Relaxed crystal structures

La5C2Cl9 (P-1), relaxed in r2SCAN:
{"group": "P-1", "cell": {"a": 8.697, "b": 8.742, "c": 12.035, "alpha": 84.74, "beta": 85.6, "gamma": 61.34}, "sites": [["La", "2i", 0.1039, 0.2025, 0.5064], ["La", "2i", 0.1275, 0.7678, 0.7708], ["La", "2i", 0.2058, 0.1818, 0.9934], ["La", "2i", 0.2333, 0.4201, 0.2423], ["La", "2i", 0.3908, 0.9006, 0.283], ["C", "2i", 0.1442, 0.1951, 0.3115], ["C", "2i", 0.1734, 0.1855, 0.1898], ["Cl", "1a", 0, 0, 0], ["Cl", "1f", 0.5, 0, 0.5], ["Cl", "2i", 0.0809, 0.8378, 0.27], ["Cl", "2i", 0.1583, 0.3731, 0.7579], ["Cl", "2i", 0.1742, 0.5519, 0.0053], ["Cl", "2i", 0.2154, 0.8301, 0.5322], ["Cl", "2i", 0.2194, 0.4601, 0.4783], ["Cl", "2i", 0.3924, 0.9159, 0.7765], ["Cl", "2i", 0.4585, 0.8244, 0.0517], ["Cl", "2i", 0.4874, 0.4865, 0.7307]]}

Sc5C2Cl9 (P-1), relaxed in r2SCAN:
{"group": "P-1", "cell": {"a": 7.694, "b": 10.173, "c": 11.789, "alpha": 97.15, "beta": 94.73, "gamma": 53.58}, "sites": [["Sc", "2i", 0.1208, 0.2731, 0.4723], ["Sc", "2i", 0.0699, 0.8361, 0.7514], ["Sc", "2i", 0.1851, 0.1411, 1.004], ["Sc", "2i", 0.1827, 0.4172, 0.2406], ["Sc", "2i", 0.4461, 0.9789, 0.2545], ["C", "2i", 0.1529, 0.2332, 0.2982], ["C", "2i", 0.1597, 0.207, 0.1771], ["Cl", "1a", 0, 0, 0], ["Cl", "1f", 0.5, 0, 0.5], ["Cl", "2i", 0.2452, 0.8669, 0.2701], ["Cl", "2i", 0.1956, 0.3285, 0.6959], ["Cl", "2i", 0.1005, 0.5959, 0.0753], ["Cl", "2i", 0.1164, 0.8148, 0.5397], ["Cl", "2i", 0.2513, 0.4508, 0.4606], ["Cl", "2i", 0.2598, 0.9963, 0.7798], ["Cl", "2i", 0.5185, 0.8399, 0.0451], ["Cl", "2i", 0.4608, 0.6055, 0.7756]]}

La5C2I9 (P-1), relaxed in r2SCAN:
{"group": "P-1", "cell": {"a": 9.593, "b": 9.815, "c": 13.771, "alpha": 82.49, "beta": 84.95, "gamma": 61.91}, "sites": [["La", "2i", 0.0962, 0.2027, 0.4834], ["La", "2i", 0.1241, 0.745, 0.7619], ["La", "2i", 0.1942, 0.2006, 1.0275], ["La", "2i", 0.2191, 0.4109, 0.2485], ["La", "2i", 0.3548, 0.941, 0.2838], ["C", "2i", 0.1325, 0.2061, 0.3088], ["C", "2i", 0.1556, 0.2024, 0.2022], ["I", "1a", 0, 0, 0], ["I", "1f", 0.5, 0, 0.5], ["I", "2i", 0.0521, 0.866, 0.279], ["I", "2i", 0.1588, 0.3704, 0.7737], ["I", "2i", 0.1962, 0.5466, 0.01], ["I", "2i", 0.2286, 0.8221, 0.5318], ["I", "2i", 0.2216, 0.4533, 0.4804], ["I", "2i", 0.4214, 0.8805, 0.7824], ["I", "2i", 0.445, 0.8432, 0.0652], ["I", "2i", 0.5042, 0.4684, 0.7223]]}

Lu5C2Cl9 (P-1), relaxed in r2SCAN:
{"group": "P-1", "cell": {"a": 7.926, "b": 8.434, "c": 12.034, "alpha": 83.72, "beta": 83.46, "gamma": 59.46}, "sites": [["Lu", "2i", 0.0991, 0.2026, 0.4917], ["Lu", "2i", 0.148, 0.7822, 0.7443], ["Lu", "2i", 0.1805, 0.2005, 0.0124], ["Lu", "2i", 0.203, 0.4231, 0.2452], ["Lu", "2i", 0.3791, 0.9231, 0.2644], ["C", "2i", 0.123, 0.2059, 0.3144], ["C", "2i", 0.1401, 0.2038, 0.1912], ["Cl", "1a", 0, 0, 0], ["Cl", "1f", 0.5, 0, 0.5], ["Cl", "2i", 0.0671, 0.8538, 0.2806], ["Cl", "2i", 0.1851, 0.3281, 0.7667], ["Cl", "2i", 0.1896, 0.5333, 0.0259], ["Cl", "2i", 0.2261, 0.8266, 0.5241], ["Cl", "2i", 0.2165, 0.4575, 0.464], ["Cl", "2i", 0.427, 0.8762, 0.7754], ["Cl", "2i", 0.4541, 0.846, 0.0533], ["Cl", "2i", 0.4947, 0.4753, 0.7413]]}

Sc5C2Br9 (P-1), relaxed in r2SCAN:
{"group": "P-1", "cell": {"a": 8.47, "b": 8.615, "c": 12.204, "alpha": 74.08, "beta": 96.97, "gamma": 89.72}, "sites": [["Sc", "2i", 0.2007, 0.1242, 0.4858], ["Sc", "2i", 0.0777, 0.6967, 0.7493], ["Sc", "2i", 0.1095, 0.2893, 1.0144], ["Sc", "2i", 0.3878, 0.1646, 0.2402], ["Sc", "2i", 0.0789, 0.9457, 0.2513], ["C", "2i", 0.1528, 0.1599, 0.3108], ["C", "2i", 0.1289, 0.2097, 0.1895], ["Br", "1a", 0, 0, 0], ["Br", "1f", 0.5, 0, 0.5], ["Br", "2i", 0.3671, 0.8497, 0.2485], ["Br", "2i", 0.0277, 0.3793, 0.7691], ["Br", "2i", 0.192, 0.6036, -0.0172], ["Br", "2i", 0.1057, 0.7988, 0.4995], ["Br", "2i", 0.2916, 0.3884, 0.5062], ["Br", "2i", 0.2276, 0.9898, 0.7392], ["Br", "2i", 0.5917, 0.7823, -0.0143], ["Br", "2i", 0.4105, 0.6128, 0.7389]]}

La5C2Br9 (P-1), relaxed in r2SCAN:
{"group": "P-1", "cell": {"a": 9.035, "b": 9.145, "c": 12.739, "alpha": 83.86, "beta": 85.15, "gamma": 61.5}, "sites": [["La", "2i", 0.0998, 0.2026, 0.496], ["La", "2i", 0.1267, 0.7593, 0.767], ["La", "2i", 0.202, 0.1897, 1.0075], ["La", "2i", 0.226, 0.4176, 0.245], ["La", "2i", 0.378, 0.9172, 0.2822], ["C", "2i", 0.1392, 0.1996, 0.3098], ["C", "2i", 0.166, 0.1927, 0.1945], ["Br", "1a", 0, 0, 0], ["Br", "1f", 0.5, 0, 0.5], ["Br", "2i", 0.07, 0.8481, 0.274], ["Br", "2i", 0.1609, 0.3719, 0.7649], ["Br", "2i", 0.1837, 0.5498, 0.0076], ["Br", "2i", 0.2226, 0.8257, 0.5318], ["Br", "2i", 0.2222, 0.4561, 0.4793], ["Br", "2i", 0.4056, 0.8992, 0.7782], ["Br", "2i", 0.4519, 0.8303, 0.0567], ["Br", "2i", 0.4951, 0.4784, 0.7264]]}

Ac5C2Br9 (P-1), relaxed in r2SCAN:
{"group": "P-1", "cell": {"a": 9.332, "b": 9.391, "c": 12.932, "alpha": 84.66, "beta": 85.52, "gamma": 61.34}, "sites": [["Ac", "2i", 0.1021, 0.2027, 0.4996], ["Ac", "2i", 0.1226, 0.7655, 0.7692], ["Ac", "2i", 0.2051, 0.1846, 1.0013], ["Ac", "2i", 0.2306, 0.4147, 0.2441], ["Ac", "2i", 0.3841, 0.9089, 0.2815], ["C", "2i", 0.1441, 0.1955, 0.3088], ["C", "2i", 0.1714, 0.1866, 0.1935], ["Br", "1a", 0, 0, 0], ["Br", "1f", 0.5, 0, 0.5], ["Br", "2i", 0.0763, 0.8397, 0.2706], ["Br", "2i", 0.1595, 0.3753, 0.7612], ["Br", "2i", 0.178, 0.5522, 0.0057], ["Br", "2i", 0.2213, 0.8264, 0.5308], ["Br", "2i", 0.224, 0.4574, 0.4817], ["Br", "2i", 0.3948, 0.9131, 0.7755], ["Br", "2i", 0.4555, 0.8219, 0.0504], ["Br", "2i", 0.4902, 0.4843, 0.7287]]}
